Relaxed structures: Im-3m Mo(100) on P42/nmc HfO2(001)

5 cells of Mo(100) on 4 of HfO2(001), with [012] along [100]; the film is strained by +1.2% and +1.2% in the plane and −0.7% along its normal. The learned potential PET-MAD placed the film on the substrate, for up to three pairs of terminations. DFT then relaxed up to 6 Å on each side of the interface, with the rest of the substrate held and the rest of the film rigid, and the same atoms of each slab alone.

The interface (Hf28Mo40O56), relaxed in r2SCAN+rVV10:
124
Lattice="7.1284 0 0 0 7.1284 0 0 0 43.2" pbc="T T F"
O 1.755 0.008 6.596
O 5.319 0.008 6.596
O 1.755 3.572 6.596
O 5.319 3.572 6.596
Hf 1.76 1.789 7.541
Hf 5.324 1.789 7.541
Hf 1.76 5.354 7.541
Hf 5.324 5.354 7.541
O 3.543 1.791 8.474
O 7.107 1.791 8.474
O 3.543 5.355 8.474
O 7.107 5.355 8.474
O 1.761 0.007 9.206
O 5.325 0.007 9.206
O 1.761 3.571 9.206
O 5.325 3.571 9.206
Hf 3.541 0.001 10.179
Hf 7.105 0.001 10.179
Hf 3.541 3.565 10.179
Hf 7.105 3.565 10.179
O 3.56 1.783 11.177
O 7.124 1.783 11.177
O 3.56 5.347 11.177
O 7.124 5.347 11.177
O 1.784 0 11.775
O 5.348 0 11.775
O 1.784 3.564 11.775
O 5.348 3.564 11.775
Hf 1.782 1.782 12.789
Hf 5.346 1.782 12.789
Hf 1.782 5.346 12.789
Hf 5.346 5.346 12.789
O 0 1.782 13.827
O 3.564 1.782 13.827
O 0 5.346 13.827
O 3.564 5.346 13.827
O 1.782 0 14.326
O 5.346 0 14.326
O 1.782 3.564 14.326
O 5.346 3.564 14.326
Hf 0 0 15.365
Hf 3.564 0 15.365
Hf 0 3.564 15.365
Hf 3.564 3.564 15.365
O 0 1.782 16.403
O 3.564 1.782 16.403
O 0 5.346 16.403
O 3.564 5.346 16.403
O 1.782 0 16.903
O 5.346 0 16.903
O 1.782 3.564 16.903
O 5.346 3.564 16.903
Hf 1.782 1.782 17.941
Hf 5.346 1.782 17.941
Hf 1.782 5.346 17.941
Hf 5.346 5.346 17.941
O 3.567 1.719 18.94
O 3.558 5.485 18.884
O 7.115 1.906 18.966
O 0.019 5.264 19.024
O 1.713 0.041 19.504
O 5.303 3.608 19.48
O 1.847 3.531 19.572
O 5.453 7.084 19.575
Hf 3.533 7.093 20.417
Hf 7.086 3.517 20.458
Hf 3.6 3.456 20.588
Hf 0.041 7.019 20.711
O 4.095 1.65 21.372
O 3.584 5.333 21.365
O 0.132 1.809 21.625
O 0.407 5.171 21.655
O 1.99 0.075 22.168
O 5.5 3.624 22.169
O 2.303 3.369 22.329
O 5.798 6.931 22.352
Hf 5.338 1.737 23.025
Hf 2.343 5.287 23.027
Hf 1.638 1.749 23.333
Hf 6.064 5.177 23.389
O 3.563 1.462 23.938
O 4.127 5.466 23.938
O 6.933 1.324 24.271
O 0.774 5.797 24.262
Mo 6.383 2.692 25.802
Mo 1.299 4.434 25.83
Mo 0.284 7.125 25.843
Mo 3.225 1.446 25.951
Mo 4.446 5.621 25.957
Mo 5.24 0.665 27.316
Mo 3.832 3.556 27.315
Mo 2.43 6.447 27.324
Mo 1.082 2.115 27.368
Mo 6.588 5.004 27.365
Mo 5.962 2.83 28.924
Mo 1.701 4.282 28.93
Mo 3.126 1.414 28.991
Mo 4.54 5.701 28.995
Mo 0.268 7.123 28.969
Mo 3.832 3.557 30.447
Mo 5.272 0.704 30.455
Mo 0.991 2.145 30.461
Mo 6.673 4.973 30.459
Mo 2.396 6.413 30.457
Mo 3.12 1.42 32.065
Mo 5.971 2.845 32.065
Mo 1.694 4.271 32.065
Mo 4.545 5.697 32.065
Mo 0.268 7.123 32.065
Mo 5.259 0.709 33.582
Mo 0.982 2.135 33.582
Mo 3.834 3.56 33.582
Mo 6.685 4.986 33.582
Mo 2.408 6.412 33.582
Mo 3.123 1.421 35.232
Mo 5.974 2.847 35.232
Mo 1.697 4.272 35.232
Mo 4.548 5.698 35.232
Mo 0.271 7.124 35.232
Mo 5.265 0.71 36.554
Mo 0.988 2.136 36.554
Mo 3.84 3.561 36.554
Mo 6.691 4.987 36.554
Mo 2.414 6.413 36.554

The strained slab of Im-3m Mo(100) alone (Mo40), relaxed in r2SCAN+rVV10:
40
Lattice="7.1284 0 0 0 7.1284 0 0 0 24" pbc="T T F"
Mo 0.296 0.07 6.717
Mo 3.147 1.496 6.717
Mo 5.999 2.921 6.717
Mo 1.722 4.347 6.717
Mo 4.573 5.773 6.717
Mo 5.284 0.783 8.033
Mo 1.007 2.209 8.033
Mo 3.858 3.635 8.033
Mo 6.709 5.06 8.033
Mo 2.432 6.486 8.033
Mo 0.293 0.07 9.701
Mo 3.145 1.496 9.701
Mo 5.996 2.921 9.701
Mo 1.719 4.347 9.701
Mo 4.57 5.773 9.701
Mo 5.283 0.783 11.177
Mo 1.006 2.208 11.177
Mo 3.857 3.634 11.177
Mo 6.709 5.06 11.177
Mo 2.432 6.486 11.177
Mo 0.293 0.07 12.794
Mo 3.144 1.496 12.794
Mo 5.996 2.921 12.794
Mo 1.719 4.347 12.794
Mo 4.57 5.773 12.794
Mo 5.284 0.785 14.311
Mo 1.007 2.211 14.311
Mo 3.858 3.636 14.311
Mo 6.71 5.062 14.311
Mo 2.433 6.488 14.311
Mo 0.296 0.071 15.961
Mo 3.147 1.497 15.961
Mo 5.999 2.923 15.961
Mo 1.722 4.348 15.961
Mo 4.573 5.774 15.961
Mo 5.29 0.786 17.283
Mo 1.013 2.212 17.283
Mo 3.864 3.637 17.283
Mo 6.716 5.063 17.283
Mo 2.439 6.489 17.283
